Relaxed crystal structures

Ca3Au3In (Pnma), relaxed in r2SCAN+rVV10:
{"group": "Pnma", "cell": {"a": 16.546, "b": 4.565, "c": 8.88}, "sites": [["Ca", "4c", 0.0567, 0.25, 0.2502], ["Ca", "4c", 0.1336, 0.25, 0.8698], ["Ca", "4c", 0.3445, 0.25, 0.0254], ["Au", "4c", 0.0297, 0.25, 0.5857], ["Au", "4c", 0.2385, 0.25, 0.3263], ["Au", "4c", 0.4522, 0.25, 0.5326], ["In", "4c", 0.2921, 0.25, 0.636]]}

CaRhIn (Pnma), relaxed in r2SCAN+rVV10:
{"group": "Pnma", "cell": {"a": 7.258, "b": 4.312, "c": 8.238}, "sites": [["Ca", "4c", 0.0247, 0.25, 0.1762], ["Rh", "4c", 0.2774, 0.25, 0.8763], ["In", "4c", 0.1503, 0.25, 0.5664]]}

Ca8In3 (P-1), relaxed in r2SCAN+rVV10:
{"group": "P-1", "cell": {"a": 9.536, "b": 9.613, "c": 9.677, "alpha": 69.81, "beta": 79.05, "gamma": 60.31}, "sites": [["Ca", "2i", 0.0199, 0.0999, 0.6475], ["Ca", "2i", 0.0453, 0.6218, 0.1105], ["Ca", "2i", 0.1204, 0.6525, 0.7006], ["Ca", "2i", 0.2964, 0.0015, 0.1122], ["Ca", "2i", 0.3309, 0.2029, 0.3506], ["Ca", "2i", 0.3327, 0.2066, 0.7045], ["Ca", "2i", 0.3474, 0.7311, 0.8927], ["Ca", "2i", 0.4004, 0.5615, 0.3285], ["In", "1a", 0, 0, 0], ["In", "1g", 0, 0.5, 0.5], ["In", "2i", 0.3366, 0.3398, 0.9738], ["In", "2i", 0.3357, 0.8382, 0.5]]}
